Relaxed point defects in PtCoFe2 (P4/mmm)

Each is one defect in a periodic cell, named by the atoms that it adds and removes. Nearby atoms may have rearranged, and its site needn't be the most stable one. Unless it was free, the lattice is the bulk crystal's, which may come from another functional.

One Fe vacancy (Co24Fe47Pt24, net moment 3.3 μB), relaxed in r2SCAN:
95
Lattice="-8.4103 5.6068 0 8.4103 5.6068 0 -2.8034 2.8034 -12.9213" pbc="T T T"
Pt -2.779 2.832 -12.781
Pt -2.778 5.578 -12.781
Pt -0.027 5.578 -12.78
Pt -8.438 8.44 -12.781
Fe -6.974 6.988 -11.169
Fe -4.238 7.03 -11.162
Fe 1.436 7.031 -11.163
Fe 4.17 6.989 -11.158
Fe -4.202 9.812 -11.151
Fe -1.402 9.811 -11.154
Fe 1.4 9.811 -11.161
Fe -4.279 4.204 -11.143
Fe -1.402 7.053 -11.141
Fe -6.935 9.812 -11.147
Fe -1.403 12.573 -11.144
Co -2.79 2.819 -9.779
Co -2.792 5.592 -9.78
Co -0.01 5.59 -9.783
Co -8.419 8.424 -9.786
Co -5.62 5.609 -9.667
Co 2.808 5.607 -9.657
Co -5.603 8.407 -9.663
Co -2.803 8.413 -9.687
Co 0.001 8.415 -9.692
Co 2.791 8.411 -9.655
Co -2.801 11.21 -9.689
Co 0.003 11.212 -9.701
Fe -4.157 4.213 -8.268
Fe -1.391 4.2 -8.289
Fe 1.343 4.194 -8.254
Fe -4.177 6.978 -8.259
Fe -1.398 6.968 -8.273
Fe 1.352 6.977 -8.255
Fe 4.251 7.039 -8.264
Fe -1.382 12.653 -8.267
Fe -7.054 7.036 -8.243
Fe -4.196 9.805 -8.231
Fe -1.389 9.82 -8.233
Fe 1.38 9.826 -8.219
Pt -2.8 2.81 -6.466
Pt -5.596 5.606 -6.486
Pt -2.796 5.601 -6.463
Pt 2.805 5.611 -6.515
Pt -5.602 8.411 -6.488
Pt -2.798 8.402 -6.487
Pt -0.009 8.4 -6.463
Pt 2.812 8.407 -6.518
Pt -2.803 11.222 -6.487
Pt -0.014 2.811 -6.415
Pt -0.012 5.605 -6.438
Pt -0.011 11.219 -6.434
Fe -1.453 1.398 -4.673
Fe -4.205 4.19 -4.681
Fe -1.434 4.216 -4.659
Fe 1.433 4.228 -4.709
Fe -6.985 7.006 -4.724
Fe -4.179 7.011 -4.689
Fe -1.415 7.013 -4.664
Fe 1.427 7.013 -4.697
Fe 4.196 7.007 -4.677
Fe -4.192 9.826 -4.689
Fe -1.432 9.8 -4.682
Fe 1.42 9.788 -4.715
Co 0.012 2.797 -3.287
Co -5.614 5.613 -3.266
Co -5.61 8.404 -3.267
Co 0.01 11.218 -3.288
Co -2.807 2.806 -3.166
Co -2.811 5.605 -3.169
Co 0.01 5.599 -3.227
Co 2.801 5.598 -3.202
Co 5.605 5.603 -3.169
Co -2.809 8.414 -3.172
Co 0.008 8.42 -3.228
Co 2.797 8.419 -3.201
Fe -1.304 1.4 -1.756
Fe 1.399 4.125 -1.754
Fe -1.382 7.011 -1.771
Fe 1.395 7.009 -1.772
Fe 4.189 7.007 -1.759
Fe -1.337 9.853 -1.751
Fe 1.396 9.891 -1.753
Fe -1.335 4.163 -1.749
Fe 4.146 4.16 -1.739
Fe -4.267 4.25 -1.738
Fe -7.011 7.008 -1.728
Fe -4.297 7.01 -1.745
Pt -2.802 2.801 -0.053
Pt -2.798 5.609 -0.051
Pt 5.609 5.608 -0.052
Pt 0.006 5.603 -0.008
Pt 2.795 5.603 -0.012
Pt -2.799 8.408 -0.048
Pt 0.005 8.414 -0.006
Pt 2.794 8.414 -0.011
